Relaxed structures from a DFT study of SiMe3F adsorbed on bare RuAl(110)

They can include metastable forms and reference structures, such as a clean host or a free molecule. Learned potentials proposed many of the starting structures, and made any amorphous part.

A slab (Al32C3FH9Ru32Si), relaxed in r2SCAN+rVV10 with the first 32 atoms held:
78
Lattice="11.9071 0 0 -5.9535 8.4196 0 0 0 27" pbc="T T F"
Al 1.488 0 5
Al 4.465 0 5
Al 7.442 0 5
Al 10.419 0 5
Ru 0 2.105 5
Ru 2.977 2.105 5
Ru 5.954 2.105 5
Ru 8.93 2.105 5
Al -1.488 4.21 5
Al 1.488 4.21 5
Al 4.465 4.21 5
Al 7.442 4.21 5
Ru -2.977 6.315 5
Ru 0 6.315 5
Ru 2.977 6.315 5
Ru 5.954 6.315 5
Ru 0 0 7.105
Ru 2.977 0 7.105
Ru 5.954 0 7.105
Ru 8.93 0 7.105
Al -1.488 2.105 7.105
Al 1.488 2.105 7.105
Al 4.465 2.105 7.105
Al 7.442 2.105 7.105
Ru -2.977 4.21 7.105
Ru 0 4.21 7.105
Ru 2.977 4.21 7.105
Ru 5.954 4.21 7.105
Al -4.465 6.315 7.105
Al -1.488 6.315 7.105
Al 1.488 6.315 7.105
Al 4.465 6.315 7.105
Al 1.488 0.002 9.187
Al 4.466 0.003 9.186
Ru -0.003 2.109 9.19
Ru 2.974 2.111 9.188
Ru 5.958 2.11 9.189
Ru 8.932 2.107 9.191
Al -1.492 4.21 9.186
Al 1.499 4.21 9.206
Al 4.46 4.21 9.218
Al 7.44 4.211 9.2
Ru -2.975 6.314 9.191
Ru -0.002 6.311 9.192
Ru 2.975 6.309 9.191
Ru 5.956 6.311 9.191
Al 1.488 8.418 9.187
Al 4.466 8.418 9.187
Al 4.466 2.101 11.248
Ru 0.001 0.001 11.287
Ru 2.975 0.001 11.286
Ru 5.954 0 11.283
Ru 8.932 0.001 11.283
Al 1.483 2.103 11.274
Al 7.446 2.101 11.282
Al 10.418 2.099 11.29
Ru -2.965 4.21 11.288
Ru -0.015 4.212 11.276
Ru 2.97 4.208 11.349
Ru 5.965 4.206 11.322
Al -4.46 6.317 11.279
Al -1.49 6.323 11.291
Al 1.486 6.32 11.28
Al 4.465 6.319 11.261
H 6.037 3.881 13.497
F 2.984 4.234 13.796
H 4.337 1.446 14.251
H 5.752 5.466 14.285
C 5.721 4.386 14.438
Si 4.04 3.801 14.967
C 3.941 1.959 15.132
H 6.491 4.125 15.169
H 2.906 1.635 15.266
H 4.515 1.621 15.999
H 3.444 5.769 16.322
C 3.453 4.689 16.484
H 2.441 4.38 16.753
H 4.105 4.484 17.337

A slab (Al32C3FH9Ru32Si), relaxed in r2SCAN+rVV10 with the first 32 atoms held:
78
Lattice="11.9071 0 0 -5.9535 8.4196 0 0 0 27" pbc="T T F"
Al 1.488 0 5
Al 4.465 0 5
Al 7.442 0 5
Al 10.419 0 5
Ru 0 2.105 5
Ru 2.977 2.105 5
Ru 5.954 2.105 5
Ru 8.93 2.105 5
Al -1.488 4.21 5
Al 1.488 4.21 5
Al 4.465 4.21 5
Al 7.442 4.21 5
Ru -2.977 6.315 5
Ru 0 6.315 5
Ru 2.977 6.315 5
Ru 5.954 6.315 5
Ru 0 0 7.105
Ru 2.977 0 7.105
Ru 5.954 0 7.105
Ru 8.93 0 7.105
Al -1.488 2.105 7.105
Al 1.488 2.105 7.105
Al 4.465 2.105 7.105
Al 7.442 2.105 7.105
Ru -2.977 4.21 7.105
Ru 0 4.21 7.105
Ru 2.977 4.21 7.105
Ru 5.954 4.21 7.105
Al -4.465 6.315 7.105
Al -1.488 6.315 7.105
Al 1.488 6.315 7.105
Al 4.465 6.315 7.105
Al 1.494 0.001 9.204
Al 4.459 0.001 9.202
Ru -0.01 2.104 9.181
Ru 2.978 2.105 9.186
Ru 5.963 2.105 9.182
Ru 8.929 2.105 9.191
Al -1.492 4.213 9.188
Al 1.494 4.209 9.203
Al 4.46 4.21 9.201
Al 7.445 4.214 9.188
Ru -2.976 6.321 9.197
Ru 0 6.315 9.193
Ru 2.976 6.309 9.197
Ru 5.953 6.316 9.191
Al 1.492 8.417 9.188
Al 4.461 8.416 9.188
Al 1.474 2.107 11.229
Al 4.481 2.103 11.239
Ru 2.975 0.005 11.344
Ru 5.971 0.001 11.276
Ru 8.931 0 11.289
Ru 11.889 0.003 11.282
Al 7.448 2.105 11.292
Al 10.411 2.107 11.287
Ru -2.978 4.211 11.288
Ru -0.018 4.208 11.279
Ru 2.979 4.205 11.339
Ru 5.969 4.208 11.28
Al -4.466 6.324 11.284
Al -1.488 6.322 11.289
Al 1.49 6.306 11.29
Al 4.466 6.309 11.284
H 2.506 0.422 13.399
H 2.53 3.773 13.426
H 4.174 0.555 14.096
H 4.184 3.622 14.137
C 3.11 0.531 14.335
H 0.2 2.102 14.423
C 3.118 3.641 14.366
H -3.046 8.056 14.929
H 2.911 4.523 14.977
Si 2.532 2.079 15.205
C 0.69 2.08 15.401
H 0.345 1.187 15.925
H 0.351 2.954 15.962
F 3.205 2.062 16.663

A slab (Al32C3FH9Ru32Si), relaxed in r2SCAN+rVV10 with the first 32 atoms held:
78
Lattice="11.9071 0 0 -5.9535 8.4196 0 0 0 27" pbc="T T F"
Al 1.488 0 5
Al 4.465 0 5
Al 7.442 0 5
Al 10.419 0 5
Ru 0 2.105 5
Ru 2.977 2.105 5
Ru 5.954 2.105 5
Ru 8.93 2.105 5
Al -1.488 4.21 5
Al 1.488 4.21 5
Al 4.465 4.21 5
Al 7.442 4.21 5
Ru -2.977 6.315 5
Ru 0 6.315 5
Ru 2.977 6.315 5
Ru 5.954 6.315 5
Ru 0 0 7.105
Ru 2.977 0 7.105
Ru 5.954 0 7.105
Ru 8.93 0 7.105
Al -1.488 2.105 7.105
Al 1.488 2.105 7.105
Al 4.465 2.105 7.105
Al 7.442 2.105 7.105
Ru -2.977 4.21 7.105
Ru 0 4.21 7.105
Ru 2.977 4.21 7.105
Ru 5.954 4.21 7.105
Al -4.465 6.315 7.105
Al -1.488 6.315 7.105
Al 1.488 6.315 7.105
Al 4.465 6.315 7.105
Al 1.495 -0.001 9.221
Al 4.46 0 9.243
Al 7.433 0 9.217
Al 10.425 0 9.2
Ru 0.001 2.1 9.182
Ru 2.978 2.096 9.194
Ru 5.946 2.094 9.195
Ru 8.934 2.098 9.189
Al -1.488 4.208 9.176
Al 1.489 4.218 9.182
Al 4.468 4.213 9.179
Al 7.44 4.202 9.184
Ru -2.979 6.324 9.193
Ru -0.006 6.325 9.193
Ru 2.981 6.322 9.189
Ru 5.956 6.323 9.186
Al 1.493 2.17 11.241
Al 7.451 6.251 11.249
Ru 8.954 0 11.269
Al -1.451 2.074 11.291
Al 4.429 2.084 11.276
Al 7.446 2.09 11.277
Ru -0.015 4.232 11.262
Ru 2.996 4.234 11.271
Ru 5.939 4.189 11.272
Ru 8.948 4.178 11.27
Al -1.531 6.334 11.264
Al 1.496 6.326 11.276
Al 4.498 6.344 11.293
Ru -5.875 8.414 11.359
Ru -0.003 8.415 11.352
Ru 2.921 0.001 11.614
H 0.213 0.078 13.158
C 1.403 0.109 13.229
F 5.862 0.009 13.609
Si -1.779 8.33 13.684
H 1.515 1.028 13.804
H -4.424 7.694 13.921
H -1.285 5.947 14.191
H 3.788 2.29 14.422
H -2.924 6.326 14.709
C -1.907 6.719 14.655
C 3.873 1.313 14.903
H 2.969 1.143 15.492
H 4.718 1.343 15.596
H -1.541 6.875 15.674

A slab (Al32C3FH9Ru32Si), relaxed in rev-vdW-DF2 with the first 32 atoms held:
78
Lattice="11.9714 0 0 -5.9857 8.465 0 0 0 27.1458" pbc="T T F"
Al 1.496 0 5.027
Al 4.489 0 5.027
Al 7.482 0 5.027
Al 10.475 0 5.027
Ru 0 2.116 5.027
Ru 2.993 2.116 5.027
Ru 5.986 2.116 5.027
Ru 8.978 2.116 5.027
Al -1.496 4.233 5.027
Al 1.496 4.233 5.027
Al 4.489 4.233 5.027
Al 7.482 4.233 5.027
Ru -2.993 6.349 5.027
Ru 0 6.349 5.027
Ru 2.993 6.349 5.027
Ru 5.986 6.349 5.027
Ru 0 0 7.143
Ru 2.993 0 7.143
Ru 5.986 0 7.143
Ru 8.978 0 7.143
Al -1.496 2.116 7.143
Al 1.496 2.116 7.143
Al 4.489 2.116 7.143
Al 7.482 2.116 7.143
Ru -2.993 4.233 7.143
Ru 0 4.233 7.143
Ru 2.993 4.233 7.143
Ru 5.986 4.233 7.143
Al -4.489 6.349 7.143
Al -1.496 6.349 7.143
Al 1.496 6.349 7.143
Al 4.489 6.349 7.143
Al 1.496 0.002 9.231
Al 4.49 0.002 9.23
Al 10.475 -0.001 9.231
Ru -0.002 2.12 9.24
Ru 2.99 2.121 9.237
Ru 5.99 2.121 9.238
Ru 8.979 2.118 9.24
Al -1.499 4.233 9.229
Al 1.507 4.232 9.247
Al 7.481 4.234 9.24
Ru -2.991 6.348 9.24
Ru -0.001 6.345 9.241
Ru 2.991 6.344 9.239
Ru 5.988 6.346 9.239
Al 1.496 8.464 9.231
Al 4.483 4.233 9.255
Ru 0.001 0.001 11.33
Ru 2.991 0 11.328
Ru 8.979 0 11.326
Al 4.491 2.109 11.332
Ru -2.983 4.233 11.33
Ru -0.015 4.233 11.32
Al 4.49 6.355 11.343
Ru 0.001 8.464 11.328
Al 1.493 2.114 11.358
Al 7.485 2.112 11.366
Al 10.474 2.11 11.372
Ru 2.989 4.23 11.382
Ru 5.996 4.228 11.354
Al -4.487 6.351 11.362
Al -1.498 6.356 11.374
Al 1.494 6.352 11.363
H 6.018 4.048 13.605
F 2.983 4.281 13.924
H 4.367 1.501 14.358
H 5.759 5.572 14.519
C 5.727 4.476 14.598
Si 4.044 3.855 15.113
C 3.979 1.999 15.261
H 6.512 4.157 15.303
H 2.947 1.651 15.419
H 4.587 1.661 16.116
H 3.391 5.811 16.487
C 3.423 4.723 16.642
H 2.409 4.386 16.903
H 4.079 4.523 17.503

A slab (Al32C3FH9Ru32Si), relaxed in vdW-DF2 with the first 32 atoms held:
78
Lattice="12.2309 0 0 -6.1155 8.6486 0 0 0 27.7344" pbc="T T F"
Al 1.528 0 5.136
Al 4.586 0 5.136
Al 7.644 0 5.136
Al 10.702 0 5.136
Ru 0 2.162 5.136
Ru 3.058 2.162 5.136
Ru 6.116 2.162 5.136
Ru 9.173 2.162 5.136
Al -1.529 4.324 5.136
Al 1.529 4.324 5.136
Al 4.586 4.324 5.136
Al 7.644 4.324 5.136
Ru -3.058 6.487 5.136
Ru 0 6.487 5.136
Ru 3.058 6.487 5.136
Ru 6.116 6.487 5.136
Ru 0 0 7.298
Ru 3.058 0 7.298
Ru 6.116 0 7.298
Ru 9.173 0 7.298
Al -1.528 2.162 7.298
Al 1.529 2.162 7.298
Al 4.586 2.162 7.298
Al 7.644 2.162 7.298
Ru -3.058 4.324 7.298
Ru 0 4.324 7.298
Ru 3.058 4.324 7.298
Ru 6.116 4.324 7.298
Al -4.586 6.487 7.298
Al -1.528 6.487 7.298
Al 1.529 6.487 7.298
Al 4.586 6.487 7.298
Al 1.528 0.001 9.431
Al 4.588 0.001 9.43
Al 10.703 -0.001 9.43
Ru -0.001 2.165 9.437
Ru 3.056 2.166 9.436
Ru 6.12 2.166 9.434
Ru 9.174 2.162 9.438
Al -1.531 4.324 9.43
Al 1.539 4.324 9.445
Al 4.578 4.324 9.446
Al 7.647 4.325 9.432
Ru -3.057 6.487 9.438
Ru -0.001 6.483 9.439
Ru 3.057 6.483 9.438
Ru 6.117 6.484 9.436
Al 1.528 8.647 9.431
Ru 0.001 0 11.583
Ru 9.175 0 11.578
Al 1.526 2.159 11.602
Al 4.59 2.154 11.579
Al 7.648 2.157 11.61
Al 10.701 2.158 11.614
Ru -3.054 4.324 11.582
Ru -0.011 4.324 11.573
Ru 3.059 4.322 11.621
Ru 6.128 4.321 11.582
Al -4.585 6.49 11.608
Al -1.53 6.491 11.616
Al 1.528 6.489 11.608
Al 4.589 6.491 11.593
Ru -3.059 8.648 11.578
Ru 0.001 8.647 11.581
H 6.125 4.265 14.331
F 3.045 4.339 14.38
H 4.539 1.598 14.824
H 5.697 5.724 15.235
C 5.73 4.632 15.287
Si 4.033 3.907 15.642
C 4.054 2.029 15.704
H 3.039 1.625 15.756
H 6.447 4.352 16.066
H 4.598 1.681 16.588
H 3.177 5.745 17.085
C 3.252 4.658 17.176
H 2.246 4.264 17.34
H 3.848 4.436 18.066

A slab (Al32C3FH9Ru32Si), relaxed in rev-vdW-DF2 with the first 32 atoms held:
78
Lattice="11.9714 0 0 -5.9857 8.465 0 0 0 27.1458" pbc="T T F"
Al 1.496 0 5.027
Al 4.489 0 5.027
Al 7.482 0 5.027
Al 10.475 0 5.027
Ru 0 2.116 5.027
Ru 2.993 2.116 5.027
Ru 5.986 2.116 5.027
Ru 8.978 2.116 5.027
Al -1.496 4.233 5.027
Al 1.496 4.233 5.027
Al 4.489 4.233 5.027
Al 7.482 4.233 5.027
Ru -2.993 6.349 5.027
Ru 0 6.349 5.027
Ru 2.993 6.349 5.027
Ru 5.986 6.349 5.027
Ru 0 0 7.143
Ru 2.993 0 7.143
Ru 5.986 0 7.143
Ru 8.978 0 7.143
Al -1.496 2.116 7.143
Al 1.496 2.116 7.143
Al 4.489 2.116 7.143
Al 7.482 2.116 7.143
Ru -2.993 4.233 7.143
Ru 0 4.233 7.143
Ru 2.993 4.233 7.143
Ru 5.986 4.233 7.143
Al -4.489 6.349 7.143
Al -1.496 6.349 7.143
Al 1.496 6.349 7.143
Al 4.489 6.349 7.143
Al 10.485 0 9.247
Ru 0.002 2.108 9.23
Ru 2.994 2.107 9.241
Ru 5.978 2.103 9.243
Ru 8.981 2.109 9.238
Al -1.495 4.23 9.218
Al 1.496 4.241 9.226
Al 4.493 4.237 9.22
Al 7.478 4.224 9.228
Ru -2.994 6.358 9.24
Ru -0.006 6.362 9.24
Ru 2.996 6.357 9.239
Ru 5.988 6.359 9.233
Al 1.509 -0.001 9.269
Al 4.477 0 9.292
Al 7.472 0 9.258
Ru 8.997 0 11.313
Al 1.505 2.188 11.317
Ru 5.966 4.211 11.314
Ru 8.999 4.195 11.309
Ru -0.019 4.254 11.304
Ru 3.016 4.263 11.311
Al 7.494 6.277 11.325
Al -1.541 6.364 11.341
Al -1.457 2.082 11.376
Al 4.447 2.097 11.352
Al 7.483 2.105 11.363
Al 1.5 6.356 11.362
Al 4.525 6.382 11.377
Ru -5.9 8.46 11.402
Ru -0.007 8.462 11.39
Ru -3.051 8.464 11.684
H 0.201 0.057 13.217
C 1.398 0.082 13.297
F 5.892 0.014 13.679
Si -1.802 8.393 13.771
H 1.511 0.999 13.89
H -4.465 7.693 13.978
H -1.387 5.973 14.273
H 3.858 2.34 14.467
C -1.933 6.791 14.771
H -2.972 6.456 14.909
C 3.903 1.363 14.971
H 2.976 1.23 15.548
H 4.743 1.379 15.685
H -1.483 6.943 15.766

A slab (Al32C3FH9Ru32Si), relaxed in vdW-DF2 with the first 32 atoms held:
78
Lattice="12.2309 0 0 -6.1155 8.6486 0 0 0 27.7344" pbc="T T F"
Al 1.528 0 5.136
Al 4.586 0 5.136
Al 7.644 0 5.136
Al 10.702 0 5.136
Ru 0 2.162 5.136
Ru 3.058 2.162 5.136
Ru 6.116 2.162 5.136
Ru 9.173 2.162 5.136
Al -1.529 4.324 5.136
Al 1.529 4.324 5.136
Al 4.586 4.324 5.136
Al 7.644 4.324 5.136
Ru -3.058 6.487 5.136
Ru 0 6.487 5.136
Ru 3.058 6.487 5.136
Ru 6.116 6.487 5.136
Ru 0 0 7.298
Ru 3.058 0 7.298
Ru 6.116 0 7.298
Ru 9.173 0 7.298
Al -1.528 2.162 7.298
Al 1.529 2.162 7.298
Al 4.586 2.162 7.298
Al 7.644 2.162 7.298
Ru -3.058 4.324 7.298
Ru 0 4.324 7.298
Ru 3.058 4.324 7.298
Ru 6.116 4.324 7.298
Al -4.586 6.487 7.298
Al -1.528 6.487 7.298
Al 1.529 6.487 7.298
Al 4.586 6.487 7.298
Ru 3.058 2.142 9.442
Ru 6.107 2.146 9.438
Ru 0.003 2.152 9.427
Ru 9.175 2.156 9.432
Al -1.526 4.322 9.417
Al 1.527 4.333 9.427
Al 4.592 4.327 9.418
Al 7.639 4.316 9.428
Ru -3.06 6.506 9.441
Ru -0.007 6.501 9.437
Ru 3.062 6.494 9.432
Ru 6.118 6.499 9.43
Al 1.537 0 9.469
Al 4.576 0 9.491
Al 7.637 -0.001 9.458
Al 10.715 0.001 9.454
Ru 9.188 0.002 11.563
Al -1.488 2.121 11.612
Al 4.537 2.135 11.585
Al 1.542 2.249 11.552
Al 7.643 2.153 11.603
Ru -0.024 4.349 11.555
Ru 6.092 4.303 11.564
Ru 9.197 4.284 11.557
Ru 3.088 4.358 11.559
Al 7.662 6.403 11.557
Al -1.583 6.508 11.578
Al 1.534 6.491 11.604
Al 4.624 6.529 11.612
Ru -6.013 8.647 11.639
Ru -0.013 8.644 11.623
Ru -3.119 8.646 12.059
H 0.263 0.025 13.576
C 1.399 0.03 13.729
F -0.119 8.645 14.016
Si -1.83 8.609 14.198
H 1.537 0.929 14.325
H -4.581 7.803 14.359
H -1.655 6.148 14.74
H 4.199 2.409 14.838
C -1.99 7.042 15.273
C 4.068 1.457 15.359
H -3.018 6.869 15.601
H 3.084 1.464 15.833
H 4.822 1.395 16.15
H -1.366 7.158 16.165
